Relaxed structures: Pnma NiGe(001) on C2/m Sc2Si2O7(010)

5 cells of NiGe(001) on 3 of Sc2Si2O7(010), with [1-10] along [100]; the film is strained by +3.0% and −4.9% in the plane and +1.5% along its normal. The learned potential PET-MAD placed the film on the substrate, for up to three pairs of terminations. DFT then relaxed up to 6 Å on each side of the interface, with the rest of the substrate held and the rest of the film rigid, and the same atoms of each slab alone.

The strained slab of Pnma NiGe(001) alone (40 Ge and 40 Ni atoms), relaxed in r2SCAN+rVV10:
80
Lattice="-1.4331 6.3531 0 -14.043 0 0 0 0 24" pbc="T T F"
Ge -9.168 0.331 6.61
Ge -12.263 1.602 6.61
Ge -1.315 2.872 6.61
Ge -4.41 4.143 6.61
Ge -7.505 5.414 6.61
Ni -7.131 1.151 7.358
Ni -10.226 2.422 7.358
Ni -13.321 3.692 7.358
Ni -2.374 4.963 7.358
Ni -5.469 6.234 7.358
Ni -14.096 1.252 7.946
Ni -3.148 2.523 7.946
Ni -6.244 3.793 7.946
Ni -9.339 5.064 7.946
Ni -12.434 6.335 7.946
Ge -2.117 0.334 8.514
Ge -5.212 1.604 8.514
Ge -8.307 2.875 8.514
Ge -11.402 4.145 8.514
Ge -14.498 5.416 8.514
Ge -7.4 0.273 9.546
Ge -10.495 1.543 9.546
Ge -13.591 2.814 9.546
Ge -2.643 4.084 9.546
Ge -5.738 5.355 9.546
Ni -12.548 0.618 10.2
Ni -1.6 1.889 10.2
Ni -4.696 3.159 10.2
Ni -7.791 4.43 10.2
Ni -10.886 5.7 10.2
Ni -5.528 0.641 10.864
Ni -8.623 1.911 10.864
Ni -11.718 3.182 10.864
Ni -14.813 4.452 10.864
Ni -3.866 5.723 10.864
Ge -0.38 0.284 11.527
Ge -3.475 1.555 11.526
Ge -6.57 2.826 11.527
Ge -9.666 4.096 11.527
Ge -12.761 5.367 11.527
Ge -9.138 0.311 12.463
Ge -12.233 1.581 12.463
Ge -1.285 2.852 12.463
Ge -4.38 4.123 12.463
Ge -7.475 5.393 12.463
Ni -7.09 1.231 13.138
Ni -10.185 2.501 13.138
Ni -13.281 3.772 13.138
Ni -2.333 5.043 13.138
Ni -5.428 6.313 13.138
Ni -14.104 1.251 13.799
Ni -3.156 2.521 13.799
Ni -6.251 3.792 13.799
Ni -9.347 5.062 13.799
Ni -12.442 6.333 13.799
Ge -2.116 0.337 14.436
Ge -5.211 1.607 14.436
Ge -8.307 2.878 14.436
Ge -11.402 4.148 14.436
Ge -14.497 5.419 14.436
Ge -7.392 0.273 15.457
Ge -10.487 1.543 15.457
Ge -13.582 2.814 15.457
Ge -2.634 4.085 15.457
Ge -5.73 5.355 15.457
Ni -12.539 0.648 16.031
Ni -1.591 1.919 16.031
Ni -4.687 3.189 16.031
Ni -7.782 4.46 16.031
Ni -10.877 5.731 16.031
Ni -5.486 0.708 16.646
Ni -8.581 1.978 16.646
Ni -11.676 3.249 16.646
Ni -14.772 4.519 16.646
Ni -3.824 5.79 16.646
Ge -0.357 0.25 17.266
Ge -3.452 1.521 17.266
Ge -6.547 2.791 17.266
Ge -9.642 4.062 17.266
Ge -12.737 5.333 17.266
